Relaxed structures from a DFT study of Ar on Al's site in Al (Fm-3m)

They can include metastable forms and reference structures, such as a clean host or a free molecule. Learned potentials proposed many of the starting structures, and made any amorphous part.

A periodic cell (Al215Ar), relaxed in r2SCAN:
216
Lattice="0 11.9864 11.9864 11.9864 0 11.9864 11.9864 11.9864 0" pbc="T T T"
Ar 0 0 0
Al 2.094 2.094 0
Al 4.019 4.019 0
Al 5.993 5.993 0
Al 7.968 7.968 0
Al 9.893 9.893 0
Al 4.029 2.019 2.019
Al 2.019 4.029 2.019
Al 9.967 7.957 2.019
Al 7.957 9.967 2.019
Al 2.094 0 2.094
Al 0 2.094 2.094
Al 11.986 9.893 2.094
Al 9.893 11.986 2.094
Al 4.019 0 4.019
Al 2.019 2.019 4.029
Al 0 4.019 4.019
Al 4.007 4.007 4.007
Al 7.991 3.995 3.995
Al 5.993 5.993 3.996
Al 3.995 7.991 3.995
Al 7.979 7.979 4.007
Al 11.986 7.968 4.019
Al 9.967 9.967 4.029
Al 7.968 11.986 4.019
Al 11.986 11.986 3.962
Al 5.993 0 5.993
Al 5.993 3.996 5.993
Al 0 5.993 5.993
Al 3.996 5.993 5.993
Al 7.991 5.993 5.993
Al 11.986 5.993 5.993
Al 5.993 7.991 5.993
Al 9.988 7.987 6.001
Al 13.985 7.987 6.001
Al 7.987 9.988 6.001
Al 11.986 9.992 5.993
Al 15.986 9.988 6.001
Al 5.993 11.986 5.993
Al 9.992 11.986 5.993
Al 13.981 11.986 5.993
Al 7.987 13.985 6.001
Al 11.986 13.981 5.993
Al 15.986 13.985 6.001
Al 9.988 15.986 6.001
Al 13.985 15.986 6.001
Al 7.968 0 7.968
Al 9.967 2.019 7.957
Al 3.995 3.995 7.991
Al 7.979 4.007 7.979
Al 11.986 4.019 7.968
Al 5.993 5.993 7.991
Al 9.988 6.001 7.987
Al 13.985 6.001 7.987
Al 0 7.968 7.968
Al 4.007 7.979 7.979
Al 7.991 7.991 7.991
Al 11.986 7.994 7.994
Al 15.982 7.991 7.991
Al 2.019 9.967 7.957
Al 6.001 9.988 7.987
Al 9.99 9.99 7.995
Al 13.983 9.99 7.995
Al 17.972 9.988 7.987
Al 4.019 11.986 7.968
Al 7.994 11.986 7.994
Al 11.986 11.986 7.99
Al 15.979 11.986 7.994
Al 6.001 13.985 7.987
Al 9.99 13.983 7.995
Al 13.983 13.983 7.995
Al 17.972 13.985 7.987
Al 7.991 15.982 7.991
Al 11.986 15.979 7.994
Al 9.988 17.972 7.987
Al 13.985 17.972 7.987
Al 9.893 0 9.893
Al 11.986 2.094 9.893
Al 0 9.893 9.893
Al 2.094 11.986 9.893
Al 7.957 2.019 9.967
Al 9.967 4.029 9.967
Al 7.987 6.001 9.988
Al 11.986 5.993 9.992
Al 15.986 6.001 9.988
Al 2.019 7.957 9.967
Al 6.001 7.987 9.988
Al 9.99 7.995 9.99
Al 13.983 7.995 9.99
Al 17.972 7.987 9.988
Al 4.029 9.967 9.967
Al 7.995 9.99 9.99
Al 11.986 9.991 9.991
Al 15.978 9.99 9.99
Al 5.993 11.986 9.992
Al 9.991 11.986 9.991
Al 13.982 11.986 9.991
Al 17.979 11.986 9.992
Al 7.995 13.983 9.99
Al 11.986 13.982 9.991
Al 15.978 13.983 9.99
Al 6.001 15.986 9.988
Al 9.99 15.978 9.99
Al 13.983 15.978 9.99
Al 17.972 15.986 9.988
Al 7.987 17.972 9.988
Al 11.986 17.979 9.992
Al 15.986 17.972 9.988
Al 9.893 2.094 11.986
Al 7.968 4.019 11.986
Al 11.986 3.962 11.986
Al 5.993 5.993 11.986
Al 9.992 5.993 11.986
Al 13.981 5.993 11.986
Al 4.019 7.968 11.986
Al 7.994 7.994 11.986
Al 11.986 7.99 11.986
Al 15.979 7.994 11.986
Al 2.094 9.893 11.986
Al 5.993 9.992 11.986
Al 9.991 9.991 11.986
Al 13.982 9.991 11.986
Al 17.979 9.992 11.986
Al 3.962 11.986 11.986
Al 7.99 11.986 11.986
Al 11.986 11.986 11.986
Al 15.983 11.986 11.986
Al 20.011 11.986 11.986
Al 5.993 13.981 11.986
Al 9.991 13.982 11.986
Al 13.982 13.982 11.986
Al 17.979 13.981 11.986
Al 7.994 15.979 11.986
Al 11.986 15.983 11.986
Al 15.979 15.979 11.986
Al 9.992 17.979 11.986
Al 13.981 17.979 11.986
Al 11.986 20.011 11.986
Al 7.987 6.001 13.985
Al 11.986 5.993 13.981
Al 15.986 6.001 13.985
Al 6.001 7.987 13.985
Al 9.99 7.995 13.983
Al 13.983 7.995 13.983
Al 17.972 7.987 13.985
Al 7.995 9.99 13.983
Al 11.986 9.991 13.982
Al 15.978 9.99 13.983
Al 5.993 11.986 13.981
Al 9.991 11.986 13.982
Al 13.982 11.986 13.982
Al 17.979 11.986 13.981
Al 7.995 13.983 13.983
Al 11.986 13.982 13.982
Al 15.978 13.983 13.983
Al 19.944 14.005 14.005
Al 6.001 15.986 13.985
Al 9.99 15.978 13.983
Al 13.983 15.978 13.983
Al 17.972 15.986 13.985
Al 21.954 16.016 14.005
Al 7.987 17.972 13.985
Al 11.986 17.979 13.981
Al 15.986 17.972 13.985
Al 14.005 19.944 14.005
Al 16.016 21.954 14.005
Al 9.988 6.001 15.986
Al 13.985 6.001 15.986
Al 7.991 7.991 15.982
Al 11.986 7.994 15.979
Al 6.001 9.988 15.986
Al 9.99 9.99 15.978
Al 13.983 9.99 15.978
Al 17.972 9.988 15.986
Al 7.994 11.986 15.979
Al 11.986 11.986 15.983
Al 15.979 11.986 15.979
Al 6.001 13.985 15.986
Al 9.99 13.983 15.978
Al 13.983 13.983 15.978
Al 17.972 13.985 15.986
Al 21.954 14.005 16.016
Al 11.986 15.979 15.979
Al 15.982 15.982 15.982
Al 19.965 15.994 15.994
Al 9.988 17.972 15.986
Al 13.985 17.972 15.986
Al 17.98 17.98 15.982
Al 15.994 19.965 15.994
Al 14.005 21.954 16.016
Al 9.988 7.987 17.972
Al 13.985 7.987 17.972
Al 7.987 9.988 17.972
Al 11.986 9.992 17.979
Al 15.986 9.988 17.972
Al 9.992 11.986 17.979
Al 13.981 11.986 17.979
Al 7.987 13.985 17.972
Al 11.986 13.981 17.979
Al 15.986 13.985 17.972
Al 9.988 15.986 17.972
Al 13.985 15.986 17.972
Al 17.98 15.982 17.98
Al 15.982 17.98 17.98
Al 19.977 17.98 17.98
Al 17.98 19.977 17.98
Al 14.005 14.005 19.944
Al 21.954 21.954 19.944
Al 11.986 11.986 20.011
Al 15.994 15.994 19.965
Al 17.98 17.98 19.977
Al 19.965 19.965 19.965
Al 16.016 14.005 21.954
Al 14.005 16.016 21.954
Al 21.954 19.944 21.954
Al 19.944 21.954 21.954
